Relaxed structures from a DFT study of these cases:
- Hf on In's site with added H near the interface of amorphous Al2O3 on bixbyite In2O3(001)
- Hf on In's site near the interface of amorphous Al2O3 on bixbyite In2O3(001)

They can include metastable forms and reference structures, such as a clean host or a free molecule. Learned potentials proposed many of the starting structures, and made any amorphous part.

A periodic cell (Al44HHfIn47O138, charge +2), relaxed in HSE06:
231
Lattice="10.1571 0 0 0 10.1571 0 0 0 26.5713" pbc="T T T"
O 9.593 3.229 0.004
O 6.45 3.997 0.178
O 1.956 4.515 0.278
O 3.871 9.499 0.365
In 2.686 7.792 0.943
In 7.873 2.697 1.117
In 0.081 4.969 1.069
In 7.605 7.767 1.136
In 0.214 9.846 1.068
In 5.294 0.585 1.242
In 2.71 2.796 1.235
In 5.351 5.439 1.26
O 9.314 1.247 2.113
O 6.313 9.104 2.135
O 4.19 4.057 2.25
O 1.185 6.435 2.151
O 4.001 6.803 2.33
O 1.708 9.176 2.423
O 8.745 4.14 2.492
O 6.79 6.354 2.53
O 9.067 8.671 2.48
O 3.663 1.352 2.558
O 6.498 1.74 2.637
O 1.382 3.627 2.696
In 7.822 0.133 3.312
In 2.644 5.254 3.297
In 0.473 7.769 3.636
In 5.512 7.775 3.646
In 9.975 2.683 3.668
In 4.91 2.689 3.751
In 2.656 0.167 3.978
In 7.789 5.236 4.048
O 6.431 3.697 4.831
O 9.106 6.816 4.826
O 4.005 8.739 4.756
O 8.737 1.281 4.878
O 1.338 1.712 4.855
O 3.645 4.152 4.923
O 1.726 6.359 4.886
O 6.786 9.208 4.857
O 6.316 6.455 5.24
O 1.246 9.119 5.213
O 4.089 1.353 5.289
O 9.2 4.043 5.274
In 0.14 0.503 6.2
In 2.678 2.719 6.21
In 7.764 2.704 6.203
In 5.204 4.919 6.211
In 0.158 5.593 6.201
In 2.669 7.788 6.186
In 7.744 7.798 6.184
In 5.225 9.977 6.177
O 6.329 1.369 7.186
O 1.257 4.064 7.248
O 4.09 6.451 7.202
O 9.17 9.142 7.18
O 3.643 9.212 7.534
O 1.696 1.301 7.606
O 6.776 4.132 7.556
O 8.729 6.385 7.589
O 1.33 6.826 7.643
O 6.41 8.765 7.624
O 9.09 1.743 7.658
O 3.993 3.686 7.693
In 7.738 0.176 8.384
In 2.672 5.27 8.416
In 0.471 2.714 8.724
In 5.551 2.71 8.727
In 4.862 7.807 8.716
In 9.942 7.803 8.711
In 2.692 0.18 9.066
In 7.715 5.287 9.052
O 6.415 6.852 9.849
O 6.783 1.309 9.945
O 4 1.747 9.925
O 9.131 3.731 9.908
O 1.339 8.765 9.854
O 8.711 9.193 9.932
O 3.627 6.395 9.96
O 1.621 4.228 10.059
O 6.343 4.1 10.28
O 4.084 9.17 10.296
O 1.205 1.421 10.394
O 9.229 6.446 10.409
In 7.701 2.788 11.244
In 0.141 9.892 11.241
In 5.191 0.542 11.303
In 2.711 2.706 11.342
Hf 0.11 4.927 11.301
In 5.225 5.631 11.27
In 2.707 7.84 11.278
In 7.68 7.843 11.299
H 10.142 1.989 11.614
O 9.442 1.617 12.188
O 4.134 4.048 12.17
O 1.158 6.422 12.336
O 6.222 9.141 12.255
O 6.505 1.809 12.647
O 8.794 4.223 12.576
O 6.772 6.387 12.602
O 1.671 9.173 12.629
O 1.301 3.697 12.709
O 3.988 6.866 12.68
O 9.032 8.94 12.67
O 3.644 1.314 12.821
In 2.729 5.287 13.408
In 7.495 0.091 13.561
In 0.357 7.801 13.793
In 4.916 2.721 13.884
In 10.057 2.793 14.044
In 5.457 7.691 13.978
In 7.829 5.329 14.152
In 2.57 0.058 14.273
O 3.742 4.17 14.799
O 8.892 7.007 14.807
O 6.913 8.875 14.95
O 4.151 9.043 14.969
O 8.674 1.165 15.083
O 1.07 1.4 15.068
O 6.685 3.562 15.076
O 5.846 1.182 15.154
O 9.289 4.199 15.33
O 6.075 6.094 15.251
O 2.166 6.273 15.252
O 1.105 8.926 15.394
Al 7.256 2.012 15.778
Al 8.011 8.039 15.98
Al 0.025 0.143 16.092
Al 4.792 0.108 16.083
O 3.366 1.167 16.2
Al 6.046 4.72 16.306
Al 3.037 4.875 16.295
O 1.548 3.835 16.372
Al 1.943 2.076 16.743
Al 1.674 7.218 16.713
Al 0.014 4.748 16.752
O 9.143 9.065 16.898
O 4.621 4.071 17.109
O 0.074 6.483 17.158
O 7.483 4.84 17.41
O 7.092 7.557 17.379
O 0.66 1.052 17.52
O 7.302 2.041 17.529
O 5.582 9.87 17.573
O 2.812 6.052 17.653
O 1.457 8.461 18.009
O 9.761 3.905 18.325
O 2.456 2.787 18.438
Al 7.61 6.282 18.442
Al 9.854 8.143 18.375
Al 8 3.414 18.458
Al 4.18 3.197 18.578
Al 5.863 8.266 18.594
Al 6.497 0.798 18.719
O 4.137 7.957 18.939
Al 0.768 0.699 19.279
Al 2.608 8.695 19.342
O 5 1.791 19.36
Al 1.107 3.583 19.368
Al 3.338 6.19 19.419
O 6.222 6.587 19.415
O 8.925 6.944 19.458
O 6.819 9.402 19.598
O 9.737 9.542 19.59
O 2.466 0.25 19.743
O 6.923 3.911 19.725
O 4.294 4.558 19.665
O 7.715 1.464 19.999
O 0.315 2.186 20.167
O 1.889 4.886 20.24
O 2.114 7.322 20.305
Al 5.948 5.323 20.623
Al 8.24 9.837 20.66
Al 3.945 1.008 20.782
Al 6.507 2.574 20.93
O 4.294 6.264 21.215
Al 8.586 6.786 21.275
Al 3.712 4.235 21.433
O 3.111 2.477 21.504
Al 9.296 2.274 21.586
O 5.553 1.232 21.73
O 7.327 5.678 21.741
Al 1.681 6.166 21.654
O 5.465 3.948 21.8
O 7.91 8.377 21.796
O 3.748 9.505 21.775
O 9.188 0.54 22.005
O 10.073 6.12 22.01
O 7.782 2.949 22.105
Al 4.003 7.723 22.203
O 0.172 3.401 22.502
O 2.508 4.675 22.683
Al 1.846 2.865 22.826
O 1.504 0.984 22.949
O 2.418 7.356 22.869
Al 6.963 4.239 23.1
Al 2.947 0.007 23.208
Al 6.955 8.312 23.344
Al 0.018 0.089 23.405
Al 9.987 4.963 23.412
Al 5.741 1.201 23.481
O 5.239 7.74 23.486
O 0.133 8.588 23.964
O 6.912 10.037 23.981
O 4.119 0.939 24.124
O 6.181 2.74 24.174
O 8.457 4.693 24.172
O 6.146 5.395 24.185
O 7.969 7.41 24.441
Al 1.777 7.715 24.546
O 1.66 3.169 24.604
O 0.883 5.887 24.568
O 2.516 9.363 24.663
O 9.5 1.07 24.78
Al 4.848 6.364 24.899
Al 2.338 4.88 25.169
Al 7.518 5.837 25.245
O 4.119 4.601 25.308
Al 7.936 0.365 25.378
Al 9.471 7.802 25.403
O 3.156 6.828 25.468
Al 0.475 2.267 25.579
Al 5.275 3.281 25.581
Al 3.235 0.49 25.754
O 6.044 6.733 26.3
O 0.895 8.096 26.341
O 8.63 9.168 26.323
O 4.223 2.019 26.44
O 1.594 1.187 26.539
O 6.959 1.17 26.535
O 8.806 6.362 26.545
